Relaxed structures from a DFT study of the reaction SiH2Cl* → SiH2* + Cl* (further dissociation; following SiH2Cl2 → SiH2Cl* + Cl*; the grafted Si is bonded to three Rh of the surface) on bare Rh(111)

They can include metastable forms and reference structures, such as a clean host or a free molecule. Learned potentials proposed many of the starting structures, and made any amorphous part.

A slab (Cl2H2Rh64Si, net moment 1.9 μB), relaxed in r2SCAN+rVV10 with the first 32 atoms held:
69
Lattice="10.7142 0 0 -5.3571 9.2788 0 0 0 22.5" pbc="T T F"
Rh 0 1.546 6
Rh 2.679 1.546 6
Rh 5.357 1.546 6
Rh 8.036 1.546 6
Rh -1.339 3.866 6
Rh 1.339 3.866 6
Rh 4.018 3.866 6
Rh 6.696 3.866 6
Rh -2.679 6.186 6
Rh 0 6.186 6
Rh 2.679 6.186 6
Rh 5.357 6.186 6
Rh -4.018 8.506 6
Rh -1.339 8.506 6
Rh 1.339 8.506 6
Rh 4.018 8.506 6
Rh 1.339 0.773 8.187
Rh 4.018 0.773 8.187
Rh 6.696 0.773 8.187
Rh 9.375 0.773 8.187
Rh 0 3.093 8.187
Rh 2.679 3.093 8.187
Rh 5.357 3.093 8.187
Rh 8.036 3.093 8.187
Rh -1.339 5.413 8.187
Rh 1.339 5.413 8.187
Rh 4.018 5.413 8.187
Rh 6.696 5.413 8.187
Rh -2.679 7.732 8.187
Rh 0 7.732 8.187
Rh 2.679 7.732 8.187
Rh 5.357 7.732 8.187
Rh 0.002 0 10.338
Rh 5.354 0.002 10.333
Rh 8.037 -0.001 10.339
Rh 6.692 2.315 10.334
Rh -2.681 4.649 10.34
Rh 0.001 4.643 10.332
Rh 2.68 4.638 10.328
Rh 5.358 4.643 10.338
Rh -4.013 6.963 10.341
Rh -1.348 6.962 10.331
Rh 4.023 6.966 10.342
Rh 1.347 2.306 10.352
Rh 4.025 2.297 10.381
Rh 9.366 2.307 10.366
Rh 1.338 6.981 10.364
Rh -2.684 9.272 10.361
Rh -0.008 1.568 12.489
Rh 5.349 1.574 12.514
Rh 8.075 1.577 12.523
Rh -1.331 3.882 12.493
Rh 1.33 3.879 12.484
Rh 4.015 3.886 12.485
Rh 6.703 3.904 12.489
Rh -2.663 6.169 12.504
Rh 0.002 6.172 12.496
Rh 2.669 6.167 12.493
Rh 5.344 6.152 12.52
Rh -1.311 8.482 12.548
Rh 1.344 8.464 12.528
Rh 4.012 8.5 12.513
Rh 2.671 1.59 12.589
Rh -4.041 8.502 12.609
H 5.367 7.757 13.547
Cl 6.732 0.791 14.373
Si -2.63 8.71 14.373
Cl 2.726 1.492 15.089
H -2.647 8.003 15.681

A slab (Cl2H2Rh64Si, net moment 1.7 μB), relaxed in r2SCAN+rVV10 with the first 32 atoms held:
69
Lattice="10.7142 0 0 -5.3571 9.2788 0 0 0 22.5" pbc="T T F"
Rh 0 1.546 6
Rh 2.679 1.546 6
Rh 5.357 1.546 6
Rh 8.036 1.546 6
Rh -1.339 3.866 6
Rh 1.339 3.866 6
Rh 4.018 3.866 6
Rh 6.696 3.866 6
Rh -2.679 6.186 6
Rh 0 6.186 6
Rh 2.679 6.186 6
Rh 5.357 6.186 6
Rh -4.018 8.506 6
Rh -1.339 8.506 6
Rh 1.339 8.506 6
Rh 4.018 8.506 6
Rh 1.339 0.773 8.187
Rh 4.018 0.773 8.187
Rh 6.696 0.773 8.187
Rh 9.375 0.773 8.187
Rh 0 3.093 8.187
Rh 2.679 3.093 8.187
Rh 5.357 3.093 8.187
Rh 8.036 3.093 8.187
Rh -1.339 5.413 8.187
Rh 1.339 5.413 8.187
Rh 4.018 5.413 8.187
Rh 6.696 5.413 8.187
Rh -2.679 7.732 8.187
Rh 0 7.732 8.187
Rh 2.679 7.732 8.187
Rh 5.357 7.732 8.187
Rh 2.673 0.003 10.333
Rh 5.355 0.003 10.334
Rh 8.036 0.003 10.333
Rh 6.697 2.317 10.341
Rh -2.677 4.636 10.336
Rh 0.006 4.625 10.347
Rh 2.668 4.627 10.345
Rh 5.351 4.637 10.336
Rh -4.02 6.971 10.338
Rh -1.34 6.964 10.338
Rh 4.016 6.967 10.338
Rh 0.001 0.011 10.35
Rh 1.339 2.315 10.358
Rh 4.031 2.315 10.357
Rh 9.366 2.31 10.375
Rh 1.336 6.975 10.36
Rh 2.714 1.533 12.549
Rh 5.323 1.564 12.525
Rh 8.032 1.571 12.52
Rh -1.366 3.893 12.488
Rh 4.029 3.879 12.484
Rh 6.688 3.907 12.492
Rh -2.687 6.191 12.495
Rh -0.019 6.185 12.486
Rh 2.688 6.183 12.485
Rh 5.357 6.189 12.494
Rh -4.017 8.488 12.504
Rh -1.365 8.483 12.493
Rh 1.332 8.458 12.524
Rh 4.028 8.466 12.492
Rh 1.337 3.906 12.576
Rh -0.059 1.528 12.657
H -0.539 1.489 14.177
Cl 6.662 0.758 14.381
Si 1.422 1.764 14.384
Cl 1.347 3.821 15.089
H 1.462 1.059 15.689

A slab (Cl2H2Rh64Si, net moment 2.3 μB), relaxed in r2SCAN+rVV10 with the first 32 atoms held:
69
Lattice="10.7142 0 0 -5.3571 9.2788 0 0 0 22.5" pbc="T T F"
Rh 0 1.546 6
Rh 2.679 1.546 6
Rh 5.357 1.546 6
Rh 8.036 1.546 6
Rh -1.339 3.866 6
Rh 1.339 3.866 6
Rh 4.018 3.866 6
Rh 6.696 3.866 6
Rh -2.679 6.186 6
Rh 0 6.186 6
Rh 2.679 6.186 6
Rh 5.357 6.186 6
Rh -4.018 8.506 6
Rh -1.339 8.506 6
Rh 1.339 8.506 6
Rh 4.018 8.506 6
Rh 1.339 0.773 8.187
Rh 4.018 0.773 8.187
Rh 6.696 0.773 8.187
Rh 9.375 0.773 8.187
Rh 0 3.093 8.187
Rh 2.679 3.093 8.187
Rh 5.357 3.093 8.187
Rh 8.036 3.093 8.187
Rh -1.339 5.413 8.187
Rh 1.339 5.413 8.187
Rh 4.018 5.413 8.187
Rh 6.696 5.413 8.187
Rh -2.679 7.732 8.187
Rh 0 7.732 8.187
Rh 2.679 7.732 8.187
Rh 5.357 7.732 8.187
Rh 0.002 0.003 10.339
Rh 2.671 0 10.33
Rh 5.359 0.002 10.329
Rh 8.037 0.001 10.338
Rh 6.699 2.314 10.339
Rh -2.671 4.632 10.335
Rh 0.003 4.628 10.337
Rh 2.674 4.631 10.337
Rh 5.351 4.633 10.336
Rh -4.019 6.967 10.333
Rh 1.338 2.342 10.384
Rh 4.027 2.32 10.358
Rh 9.364 2.312 10.373
Rh -1.322 6.95 10.361
Rh 1.339 6.972 10.359
Rh 4 6.952 10.361
Rh 2.748 1.494 12.537
Rh 5.331 1.568 12.519
Rh -1.377 3.884 12.492
Rh 4.056 3.87 12.489
Rh 6.699 3.903 12.489
Rh -2.69 6.182 12.491
Rh -0.048 6.209 12.52
Rh 2.724 6.211 12.518
Rh 5.372 6.182 12.49
Rh -4.005 8.472 12.499
Rh -1.369 8.482 12.486
Rh 1.326 8.495 12.511
Rh 4.046 8.458 12.51
Rh -0.029 1.509 12.579
Rh 8.031 1.582 12.561
Rh 1.344 3.874 12.664
H 9.479 0.754 13.551
Si 1.393 2.135 14.212
Cl 6.571 0.751 14.402
Cl 1.344 5.57 14.412
H 1.379 2.217 15.702

A slab (Cl2H2Rh64Si, net moment 2.7 μB), relaxed in r2SCAN+rVV10 with the first 32 atoms held:
69
Lattice="10.7142 0 0 -5.3571 9.2788 0 0 0 22.5" pbc="T T F"
Rh 0 1.546 6
Rh 2.679 1.546 6
Rh 5.357 1.546 6
Rh 8.036 1.546 6
Rh -1.339 3.866 6
Rh 1.339 3.866 6
Rh 4.018 3.866 6
Rh 6.696 3.866 6
Rh -2.679 6.186 6
Rh 0 6.186 6
Rh 2.679 6.186 6
Rh 5.357 6.186 6
Rh -4.018 8.506 6
Rh -1.339 8.506 6
Rh 1.339 8.506 6
Rh 4.018 8.506 6
Rh 1.339 0.773 8.187
Rh 4.018 0.773 8.187
Rh 6.696 0.773 8.187
Rh 9.375 0.773 8.187
Rh 0 3.093 8.187
Rh 2.679 3.093 8.187
Rh 5.357 3.093 8.187
Rh 8.036 3.093 8.187
Rh -1.339 5.413 8.187
Rh 1.339 5.413 8.187
Rh 4.018 5.413 8.187
Rh 6.696 5.413 8.187
Rh -2.679 7.732 8.187
Rh 0 7.732 8.187
Rh 2.679 7.732 8.187
Rh 5.357 7.732 8.187
Rh 2.677 0 10.346
Rh 5.35 0.002 10.338
Rh 1.342 2.312 10.332
Rh 6.693 2.313 10.335
Rh -0.001 4.638 10.331
Rh 5.358 4.637 10.335
Rh -4.01 6.962 10.329
Rh -1.347 6.96 10.329
Rh 4.02 6.958 10.32
Rh 2.678 9.277 10.342
Rh 0.006 0.027 10.376
Rh 4.036 2.301 10.36
Rh 9.363 2.308 10.38
Rh -2.664 4.636 10.371
Rh 2.662 4.625 10.356
Rh 1.333 6.98 10.366
Rh 2.694 1.598 12.543
Rh 5.333 1.579 12.52
Rh 8.016 1.562 12.545
Rh -1.369 3.915 12.531
Rh 1.375 3.902 12.519
Rh 4.021 3.885 12.495
Rh 6.685 3.901 12.491
Rh -2.689 6.178 12.494
Rh -0.004 6.208 12.49
Rh 2.692 6.186 12.485
Rh 5.353 6.178 12.49
Rh 4.032 8.439 12.514
Rh -1.316 8.464 12.547
Rh 1.33 8.46 12.541
Rh 0.023 1.54 12.563
Rh -4.064 8.448 12.56
H 9.418 0.702 13.44
Si -2.692 9.276 14.18
Cl 6.623 0.795 14.402
Cl 0.02 3.267 14.404
H 2.678 0.019 15.673

A slab (Cl2H2Rh64Si, net moment 2.7 μB), relaxed in r2SCAN+rVV10 with the first 32 atoms held:
69
Lattice="10.7142 0 0 -5.3571 9.2788 0 0 0 22.5" pbc="T T F"
Rh 0 1.546 6
Rh 2.679 1.546 6
Rh 5.357 1.546 6
Rh 8.036 1.546 6
Rh -1.339 3.866 6
Rh 1.339 3.866 6
Rh 4.018 3.866 6
Rh 6.696 3.866 6
Rh -2.679 6.186 6
Rh 0 6.186 6
Rh 2.679 6.186 6
Rh 5.357 6.186 6
Rh -4.018 8.506 6
Rh -1.339 8.506 6
Rh 1.339 8.506 6
Rh 4.018 8.506 6
Rh 1.339 0.773 8.187
Rh 4.018 0.773 8.187
Rh 6.696 0.773 8.187
Rh 9.375 0.773 8.187
Rh 0 3.093 8.187
Rh 2.679 3.093 8.187
Rh 5.357 3.093 8.187
Rh 8.036 3.093 8.187
Rh -1.339 5.413 8.187
Rh 1.339 5.413 8.187
Rh 4.018 5.413 8.187
Rh 6.696 5.413 8.187
Rh -2.679 7.732 8.187
Rh 0 7.732 8.187
Rh 2.679 7.732 8.187
Rh 5.357 7.732 8.187
Rh 5.349 0.002 10.339
Rh 1.339 2.311 10.333
Rh 6.692 2.313 10.336
Rh 0 4.64 10.331
Rh 5.356 4.642 10.336
Rh -4.013 6.964 10.34
Rh -1.35 6.96 10.329
Rh 4.023 6.964 10.336
Rh 2.681 9.277 10.337
Rh 0.008 0.019 10.373
Rh 4.036 2.299 10.364
Rh 9.368 2.309 10.365
Rh -2.665 4.639 10.368
Rh 2.661 4.626 10.359
Rh 1.335 6.979 10.363
Rh -2.683 9.277 10.352
Rh -0.01 1.539 12.519
Rh 2.689 1.597 12.544
Rh 5.342 1.579 12.529
Rh 8.044 1.554 12.506
Rh -1.371 3.899 12.522
Rh 1.37 3.893 12.529
Rh 4.017 3.882 12.494
Rh 6.684 3.9 12.488
Rh -2.674 6.17 12.494
Rh -0.001 6.205 12.49
Rh 2.679 6.177 12.49
Rh 5.347 6.151 12.519
Rh -1.307 8.463 12.544
Rh 1.346 8.464 12.531
Rh 4.008 8.486 12.513
Rh -4.044 8.477 12.602
H 5.375 7.727 13.557
Si 2.723 0.019 14.198
Cl 6.754 0.786 14.383
Cl -0.028 3.143 14.383
H 2.742 0.039 15.69
